Relaxed crystal structures

AgNbO3 (Pm-3m), relaxed in r2SCANh:
{"group": "Pm-3m", "cell": {"a": 3.95}, "sites": [["Ag", "1a", 0, 0, 0], ["Nb", "1b", 0.5, 0.5, 0.5], ["O", "3c", 0, 0.5, 0.5]]}

K3Nb3O6(BO3)2 (P31m), relaxed in r2SCANh:
{"group": "P31m", "cell": {"a": 8.775, "c": 3.946}, "sites": [["K", "3c", 0.5961, 0, 0.52], ["Nb", "3c", 0.2461, 0, 0.04], ["B", "2b", "1/3", "2/3", 0.0024], ["O", "3c", 0.8201, 0, 0.007], ["O", "3c", 0.2619, 0, 0.5034], ["O", "6d", 0.503, 0.1877, 0.0018]]}

KLa2NbO6 (P21/c), relaxed in r2SCANh:
{"group": "P2_1/n", "cell": {"a": 5.759, "b": 6.248, "c": 8.566, "beta": 88.55}, "sites": [["Nb", "2b", 0.5, 0, 0], ["K", "2c", 0, 0.5, 0], ["La", "4e", 0.9864, 0.0438, 0.228], ["O", "4e", 0.135, 0.3897, 0.2979], ["O", "4e", 0.6453, 0.2478, 0.1131], ["O", "4e", 0.2056, 0.1516, 0.9693]]}

KLi2NbO4 (I-42m), relaxed in r2SCANh:
{"group": "I-42m", "cell": {"a": 5.431, "c": 7.154}, "sites": [["Nb", "2a", 0, 0, 0], ["K", "2b", 0, 0, 0.5], ["Li", "4d", 0, 0.5, 0.25], ["O", "8i", 0.1942, 0.1942, 0.1528]]}

KLi2NbO4 (P3121), relaxed in r2SCANh:
{"group": "P3_121", "cell": {"a": 5.308, "c": 13.269}, "sites": [["K", "3a", 0.4088, 0, "1/3"], ["Nb", "3b", 0.278, 0, "5/6"], ["Li", "6c", 0.6416, 0.5729, 0.248], ["O", "6c", 0.957, 0.4597, 0.2785], ["O", "6c", 0.3258, 0.2354, 0.1691]]}

KLi2NbO4 (P3121), relaxed in r2SCANh:
{"group": "P3_121", "cell": {"a": 5.316, "c": 26.345}, "sites": [["K", "3a", 0.7826, 0, "1/3"], ["K", "3b", 0.5924, 0, "5/6"], ["Nb", "6c", 0.3651, 0.2729, 0.2484], ["Li", "6c", 0.0011, 0.5685, 0.2919], ["Li", "6c", 0.6716, 0.925, 0.2093], ["O", "6c", 0.3192, 0.4617, 0.3034], ["O", "6c", 0.4151, 0.4884, 0.1904], ["O", "6c", 0.6885, 0.2321, 0.2547], ["O", "6c", 0.0342, 0.9083, 0.2461]]}

KNbTeO6 (Pnma), relaxed in r2SCANh:
{"group": "Pnma", "cell": {"a": 7.375, "b": 7.192, "c": 10.166}, "sites": [["Te", "4a", 0, 0, 0], ["Nb", "4c", 0.2813, 0.25, 0.2373], ["K", "4c", 0.0552, 0.25, 0.6296], ["O", "4c", -0.0135, 0.25, 0.9294], ["O", "4c", 0.0151, 0.25, 0.3197], ["O", "8d", 0.1938, 0.0573, 0.115], ["O", "8d", 0.8262, 0.0519, 0.131]]}

KBeNbO4 (P63), relaxed in r2SCANh:
{"group": "P6_3", "cell": {"a": 5.236, "c": 9.115}, "sites": [["K", "2a", 0, 0, 0.25], ["Nb", "2b", "1/3", "2/3", 0.0239], ["Be", "2b", "1/3", "2/3", 0.4044], ["O", "2b", "1/3", "2/3", 0.2255], ["O", "6c", 0.3874, 0.3638, -0.0395]]}

KLi2NbO4 (Cc), relaxed in r2SCANh:
{"group": "Cc", "cell": {"a": 9.285, "b": 5.289, "c": 10.514, "beta": 123.34}, "sites": [["Nb", "4a", 0, 0.975, 0], ["K", "4a", 0.0035, 0.5404, 0.2523], ["Li", "4a", 0.7454, 0.9441, 0.1238], ["Li", "4a", 0.2481, 0.9519, 0.8772], ["O", "4a", 0.9976, 0.0382, 0.1716], ["O", "4a", 0.8067, 0.1156, 0.8319], ["O", "4a", 0.1917, 0.1146, 0.0152], ["O", "4a", 0.009, 0.6268, 0.9888]]}

KLi2NbO4 (P63cm), relaxed in r2SCANh:
{"group": "P6_3cm", "cell": {"a": 8.703, "c": 10.554}, "sites": [["Nb", "2a", 0, 0, 0], ["Nb", "4b", "1/3", "2/3", 0.1587], ["K", "6c", 0.4065, 0, 0.4118], ["Li", "6c", 0.7581, 0, 0.2701], ["Li", "6c", 0.2799, 0, 0.1234], ["O", "2a", 0, 0, 0.1762], ["O", "4b", "1/3", "2/3", 0.9881], ["O", "6c", 0.2028, 0, 0.9508], ["O", "12d", 0.4295, 0.2109, 0.208]]}
